Relaxed surfaces of Cs3Sb7Nb9 (C2/m)

Miller indices refer to the conventional cell with roughly a = 10.0 Å, b = 6.1 Å, c = 17.4 Å, beta = 101.1°. A slab's termination, or an adsorbate's site, needn't be the most stable one. Unless it was free, the lattice is the bulk crystal's, which may come from another functional.

A (11-1) slab (9 Cs, 27 Nb and 21 Sb atoms), relaxed in r2SCAN+rVV10 with the first 23 atoms held:
57
Lattice="5.9175 0 0 -0.2311 17.1962 0 0 0 30.9119" pbc="T T F"
Nb 1.387 7.394 12.473
Sb 4.349 7.549 12.48
Sb 1.44 14.861 12.655
Cs 4.342 4.075 13.223
Sb 1.42 10.205 13.658
Nb 4.379 10.205 13.658
Cs 4.415 16.335 14.092
Sb 1.4 5.549 14.661
Sb 4.408 12.861 14.836
Nb 1.452 13.016 14.842
Nb 2.92 7.942 15.048
Nb -0.107 7.954 15.046
Sb 1.462 15.622 16.002
Cs 0.075 2.143 16.175
Nb -0.041 10.741 16.175
Nb 2.918 10.741 16.175
Sb 4.374 5.86 16.347
Nb 0.025 13.527 17.304
Nb 2.915 13.539 17.301
Nb 4.384 8.466 17.507
Sb 1.427 8.62 17.513
Sb 4.436 15.932 17.689
Cs 1.42 5.146 18.257
Cs 1.389 5.318 6.984
Sb 4.352 9.08 8.534
Cs 1.327 15.119 8.683
Nb 1.389 9.315 8.869
Sb 4.36 4.69 9.441
Nb 4.371 11.727 9.898
Sb 1.415 11.902 9.881
Nb -0.057 7.08 10.059
Nb 2.828 7.075 10.057
Cs 2.782 1.308 10.589
Sb 4.346 14.473 10.792
Sb 1.367 4.826 11.035
Nb -0.075 9.698 11.173
Nb 2.882 9.688 11.166
Nb -0.088 12.475 12.303
Nb 2.942 12.453 12.31
Sb 4.4 11.291 18.641
Nb 1.443 11.291 18.67
Cs 1.793 0.401 19.463
Sb 4.382 6.645 19.782
Sb 1.489 13.981 19.806
Nb 4.453 14.127 19.908
Nb -0.021 9.058 20.006
Nb 2.867 9.059 20.012
Nb -0.025 11.845 21.124
Nb 2.917 11.84 21.13
Sb 1.425 7.029 21.427
Sb 4.488 16.625 21.635
Nb 0.028 14.292 22.224
Nb 3.021 14.296 22.223
Nb 1.434 9.696 22.275
Sb 4.395 9.78 22.519
Sb 1.507 16.551 22.975
Cs 4.385 6.187 23.501

A (110) slab (9 Cs, 27 Nb and 21 Sb atoms), relaxed in r2SCAN+rVV10 with the first 22 atoms held:
57
Lattice="5.9175 0 0 -3.2272 16.8923 0 0 0 31.1076" pbc="T T F"
Sb 1.378 3.02 12.67
Sb 1.412 10.154 13.314
Nb -1.544 10.299 13.366
Cs 1.419 13.691 13.639
Nb -0.078 7.73 13.96
Nb 2.881 7.73 13.96
Cs 4.342 1.77 14.28
Nb 1.387 5.162 14.554
Sb 4.349 5.307 14.606
Sb -1.534 12.441 15.25
Nb -0.081 10.066 15.869
Nb 2.946 10.054 15.868
Sb 1.4 2.749 16.092
Sb 1.42 7.492 16.522
Nb 4.379 7.492 16.522
Cs 2.765 15.938 16.522
Sb 1.44 12.235 16.952
Nb -0.107 4.93 17.176
Nb 2.92 4.918 17.175
Sb 4.374 2.543 17.794
Sb -1.509 9.677 18.438
Nb 1.452 9.822 18.49
Sb -1.576 10.389 8.011
Cs -1.609 13.888 7.961
Nb 1.389 10.488 8.438
Cs 1.259 2.341 8.694
Nb -0.067 8.187 8.988
Nb 2.788 8.196 8.983
Sb 1.357 5.715 9.379
Nb 4.303 5.757 9.755
Sb 1.378 12.878 9.966
Sb 4.294 3.164 10.804
Nb -0.045 10.497 10.768
Nb 2.859 10.516 10.762
Cs -0.503 16.423 11.322
Nb 1.392 7.884 11.443
Sb 4.347 8.017 11.478
Sb -1.55 12.74 11.724
Nb -0.098 5.358 12.058
Nb 2.829 5.38 12.063
Cs -1.443 13.425 18.853
Nb -0.069 7.272 19.16
Nb 2.943 7.268 19.152
Sb 1.425 4.836 19.579
Nb 4.384 4.759 19.64
Cs 1.458 1.291 20.122
Sb 1.48 12.141 20.417
Nb 0 9.803 20.922
Nb 2.915 9.794 20.918
Nb 1.445 7.554 21.534
Nb -0.009 5.252 21.928
Nb 2.881 5.252 21.931
Sb 4.405 7.616 21.935
Sb 4.398 2.88 22.071
Sb -1.512 11.855 22.144
Sb 1.434 3.238 23.312
Cs 1.447 11.299 24.422

A (110) slab (12 Cs, 36 Nb and 28 Sb atoms), relaxed in r2SCAN+rVV10 with the first 22 atoms held:
76
Lattice="5.9175 0 0 -3.2272 16.8923 0 0 0 36.2315" pbc="T T F"
Sb -1.534 12.441 15.25
Nb -0.081 10.066 15.869
Nb 2.946 10.054 15.868
Sb 1.4 2.749 16.092
Sb 1.42 7.492 16.522
Nb 4.379 7.492 16.522
Cs 2.765 15.938 16.522
Sb 1.44 12.235 16.952
Nb -0.107 4.93 17.176
Nb 2.92 4.918 17.175
Sb 4.374 2.543 17.794
Sb -1.509 9.677 18.438
Nb 1.452 9.822 18.49
Cs -1.502 13.214 18.763
Nb -0.041 7.253 19.084
Nb 2.918 7.253 19.084
Cs 1.42 1.292 19.404
Nb 4.384 4.685 19.677
Sb 1.427 4.83 19.73
Sb 1.462 11.964 20.374
Nb 0.025 9.577 20.992
Nb 2.915 9.589 20.993
Sb -1.796 10.451 7.755
Cs -1.583 13.961 7.888
Nb 1.205 10.629 8.213
Cs 1.037 2.51 8.561
Nb 2.402 8.414 8.934
Nb -0.484 8.323 8.988
Sb 1.034 5.883 9.376
Nb 3.924 5.972 9.734
Sb 1.403 12.883 9.873
Nb 0.067 10.433 10.631
Nb 2.987 10.527 10.596
Sb 4.087 3.312 10.695
Cs -0.517 16.462 11.154
Nb 1.364 7.899 11.487
Sb 4.301 8.053 11.562
Sb -1.448 12.707 11.612
Nb -0.244 5.378 12.081
Nb 2.675 5.459 12.083
Sb 1.281 3.018 12.487
Sb 1.475 10.174 13.282
Nb -1.474 10.355 13.363
Cs 1.466 13.705 13.5
Nb -0.042 7.705 13.985
Nb 2.904 7.76 14.042
Cs 4.283 1.771 14.147
Nb 1.313 5.112 14.535
Sb 4.291 5.286 14.619
Sb 4.397 2.224 21.309
Nb 1.454 6.998 21.741
Sb 4.411 7.056 21.672
Sb -1.469 11.822 22.021
Cs -0.578 15.612 22.034
Nb -0.014 4.472 22.191
Nb 2.887 4.473 22.194
Sb 1.425 2.139 23.072
Sb 1.476 9.402 23.515
Nb -1.482 9.543 23.683
Cs 1.573 13.114 23.88
Nb -0.006 7.001 24.271
Nb 2.93 7.004 24.274
Sb 4.411 4.549 24.619
Nb 1.452 4.524 24.676
Cs 4.435 1.019 25.44
Sb -1.436 11.985 25.504
Nb -0.016 9.664 26.025
Nb 2.988 9.681 26.029
Nb 4.431 7.434 26.622
Nb -0.06 5.124 26.968
Nb 2.987 5.124 26.966
Sb 1.476 7.484 27.031
Sb 1.465 2.761 27.204
Sb 1.469 11.685 27.308
Sb 4.422 3.179 28.448
Cs -1.489 11.049 29.579

A (40-1) slab (15 Cs, 45 Nb and 35 Sb atoms), relaxed in r2SCAN+rVV10 with the first 46 atoms held:
95
Lattice="5.9547 0 0 2.9774 33.6574 0 0 0 32.0196" pbc="T T F"
Cs 5.955 30.822 12.783
Cs 2.977 33.319 13.042
Cs 2.977 2.159 13.301
Nb 5.955 5.571 13.448
Sb 2.977 5.71 13.41
Nb 4.5 22.39 13.388
Nb 7.409 22.39 13.388
Sb 2.977 12.87 13.607
Sb 2.977 20.102 14.186
Nb 1.489 8.034 14.32
Nb 4.466 8.034 14.32
Sb 2.977 24.863 14.32
Nb 5.955 24.863 14.32
Sb 2.977 29.623 14.454
Sb 5.955 3.198 15.033
Sb 5.955 10.358 15.229
Nb 2.977 10.497 15.192
Cs 5.955 13.909 15.339
Nb 4.5 27.336 15.252
Nb 7.409 27.336 15.252
Cs 2.977 16.406 15.598
Nb 1.454 5.476 15.944
Nb 4.5 5.476 15.944
Cs 5.955 18.903 15.857
Nb 2.977 22.315 16.003
Sb 5.955 22.454 15.966
Sb 5.955 29.614 16.163
Sb 2.977 3.189 16.741
Sb 2.977 7.95 16.876
Nb 5.955 7.95 16.876
Nb 4.466 24.778 16.876
Nb 7.443 24.778 16.876
Sb 2.977 12.71 17.01
Sb 2.977 19.942 17.588
Nb 5.955 27.241 17.748
Nb 1.454 10.423 17.807
Nb 4.5 10.423 17.807
Sb 2.977 27.103 17.785
Cs 2.977 30.653 17.894
Cs 5.955 33.15 18.153
Cs 5.955 1.99 18.412
Sb 5.955 5.541 18.522
Nb 4.432 22.221 18.499
Nb 7.478 22.221 18.499
Nb 2.977 5.402 18.559
Sb 5.955 12.701 18.718
Cs 5.955 2.41 7.865
Sb 5.955 6.029 8.129
Nb 2.977 5.913 8.532
Nb 1.537 8.126 9.33
Nb 4.418 8.126 9.33
Sb 2.977 3.404 9.81
Cs 2.977 14.015 9.768
Sb 2.977 10.543 9.996
Cs 2.977 19.511 10.152
Nb 5.955 10.441 10.348
Sb 2.977 22.972 10.728
Nb 1.516 5.655 10.848
Nb 4.439 5.655 10.848
Nb 5.955 22.921 11.155
Sb 5.955 3.326 11.54
Sb 5.955 12.878 11.7
Sb 5.955 8.04 11.828
Nb 2.977 8.177 11.814
Nb 4.482 25.085 11.914
Nb 7.428 25.085 11.914
Cs 5.955 16.57 12.219
Sb 5.955 20.266 12.205
Sb 5.955 27.439 12.576
Nb 1.512 10.597 12.703
Nb 4.442 10.597 12.703
Nb 2.977 27.343 12.882
Sb 5.955 19.979 19.27
Nb 2.977 24.449 19.323
Nb 1.461 7.847 19.491
Nb 4.494 7.847 19.491
Sb 5.955 24.361 19.634
Nb 4.458 26.732 20.05
Nb 7.451 26.732 20.05
Sb 5.955 29.125 20.125
Sb 2.977 10.181 20.19
Sb 2.977 2.896 20.334
Nb 5.955 10.275 20.27
Cs 5.955 16.539 20.557
Cs 2.977 13.588 20.876
Nb 1.483 5.196 20.97
Nb 4.472 5.196 20.97
Sb 2.977 28.776 21.347
Sb 5.955 2.927 21.781
Nb 2.977 7.38 21.837
Sb 5.955 7.291 22.211
Nb 1.531 9.641 22.5
Nb 4.424 9.641 22.5
Sb 5.955 11.989 22.804
Sb 2.977 11.568 23.994

A (201) slab (9 Cs, 27 Nb and 21 Sb atoms), relaxed in r2SCAN+rVV10 with the first 36 atoms held:
57
Lattice="5.9547 0 0 -2.9774 18.7238 0 0 0 34.8266" pbc="T T F"
Sb 2.977 6.616 13.307
Nb 0 6.758 13.33
Sb 0 3.744 13.822
Nb 2.977 3.744 13.822
Nb 0 0.731 14.315
Sb 2.977 0.873 14.338
Sb 2.977 16.641 14.789
Cs 2.977 9.811 14.86
Nb 1.523 5.619 15.685
Nb 4.432 5.619 15.685
Sb 0 8.032 15.894
Nb 1.489 2.621 16.119
Nb 4.466 2.621 16.119
Cs 0 11.983 16.119
Sb 0 15.933 16.344
Nb -1.523 18.346 16.553
Nb 1.523 18.346 16.553
Sb 2.977 7.325 17.449
Cs 2.977 14.155 17.378
Sb 0 4.369 17.9
Nb 2.977 4.511 17.923
Nb 0 1.497 18.416
Sb 2.977 1.497 18.416
Nb 0 17.208 18.908
Sb 2.977 17.35 18.931
Sb 0 14.394 19.383
Cs 0 7.564 19.454
Nb 1.454 3.372 20.278
Nb 4.5 3.372 20.278
Sb 2.977 5.785 20.488
Nb 1.489 0.374 20.713
Nb 4.466 0.374 20.713
Cs 2.977 9.736 20.713
Sb 2.977 13.686 20.938
Nb -1.454 16.099 21.147
Nb 1.454 16.099 21.147
Cs 0 0.258 7.958
Sb 0 3.387 9.754
Sb 2.977 0.359 10.118
Nb 2.977 3.189 10.135
Sb 2.977 18.223 11.646
Nb 1.457 4.928 11.672
Nb 4.498 4.928 11.672
Cs 2.977 14.082 11.695
Nb 1.51 1.892 12.046
Nb 4.445 1.892 12.046
Cs 0 16.45 12.703
Sb 0 5.086 22.089
Sb 2.977 2.227 22.377
Nb 0 2.258 22.452
Nb 0 17.786 22.758
Sb 2.977 17.563 23.038
Nb 1.525 0.836 24.293
Nb 4.43 0.836 24.293
Cs 2.977 5.257 24.499
Sb 0 2.86 25.491
Sb 2.977 1.992 26.418

A (111) slab (15 Cs, 45 Nb and 35 Sb atoms), relaxed in r2SCAN+rVV10 with the first 21 atoms held:
95
Lattice="5.9175 0 0 -0.3057 18.1095 0 0 0 41.0215" pbc="T T F"
Cs 1.115 15.634 17.749
Sb 1.44 8.714 18.493
Nb 4.384 0.701 18.971
Sb 1.427 0.825 19.062
Nb -0.041 3.332 19.128
Nb 2.918 3.332 19.128
Cs 2.765 12.387 19.128
Sb 4.408 5.839 19.194
Nb 1.452 5.964 19.285
Sb 4.09 16.061 19.763
Cs 4.415 9.14 20.507
Sb 1.147 15.381 21.338
Nb 2.584 17.846 21.42
Nb 5.611 17.834 21.416
Nb 1.457 2.379 21.518
Sb 4.416 2.379 21.518
Nb 0.025 5.021 21.616
Nb 2.915 5.033 21.62
Sb 1.462 7.486 21.698
Cs 4.111 13.726 22.529
Sb 4.436 6.806 23.272
Cs 0.933 1.87 7.606
Sb 4.071 9.607 9.119
Cs 2.053 16.521 9.323
Sb 0.994 4.798 9.462
Nb 1.165 9.659 9.638
Nb 2.369 7.347 9.742
Nb 3.883 4.786 9.821
Nb 5.389 7.248 9.771
Sb 4.023 1.975 9.962
Cs 4.407 12.889 10.301
Sb 1.217 1.187 11.607
Nb 2.626 3.627 11.932
Nb 5.619 3.552 11.902
Nb 0.082 8.785 11.931
Nb 3.007 8.895 11.915
Sb 1.438 11.339 11.874
Nb 1.344 6.132 12.052
Sb 4.278 6.252 12.172
Cs 3.905 17.607 12.795
Sb 4.505 10.7 13.505
Cs 5.669 14.364 14.06
Nb 1.262 2.575 14.177
Sb 4.244 2.717 14.299
Nb -0.058 5.221 14.39
Sb 1.503 7.797 14.406
Nb 2.891 5.257 14.471
Nb 4.477 7.961 14.535
Sb 1.016 17.956 14.947
Cs 1.529 11.112 15.596
Sb 4.042 17.281 16.522
Nb 2.877 1.61 16.626
Nb 5.764 1.63 16.631
Sb 1.416 4.262 16.766
Nb 4.378 4.269 16.767
Nb -0.044 6.947 16.828
Nb 2.994 6.959 16.847
Sb 4.464 9.433 16.929
Nb 1.154 16.874 23.726
Sb 4.113 17.056 23.799
Nb -0.002 1.425 23.922
Nb 2.94 1.43 23.927
Sb 1.475 3.956 23.972
Nb 4.434 4.049 24.048
Cs 5.611 10.497 24.203
Sb 1.167 14.078 24.591
Cs 1.546 7.334 25.387
Nb 2.676 15.985 26.062
Nb 5.565 15.987 26.063
Sb 4.117 13.485 26.225
Sb 1.474 0.494 26.326
Nb 4.432 0.426 26.375
Nb -0.023 3.128 26.381
Nb 2.987 3.138 26.383
Sb 4.464 5.579 26.461
Sb 1.477 4.973 28.046
Cs 1.197 11.833 28.169
Sb 1.165 15.378 28.411
Nb 4.124 15.299 28.454
Sb 4.435 2.254 28.743
Nb 2.663 17.818 28.793
Nb 5.591 17.82 28.792
Nb 1.476 2.283 28.945
Cs 4.431 6.494 30.064
Sb 4.133 12.92 30.351
Nb 2.607 15.265 30.826
Nb 5.646 15.267 30.825
Nb 0.004 1.808 31.208
Nb 2.945 1.808 31.206
Nb 1.169 17.569 31.164
Sb 1.475 4.227 31.267
Sb 4.127 17.516 31.578
Sb 1.167 12.978 31.754
Sb 4.434 3.82 32.52
Cs 4.126 13.617 34.169
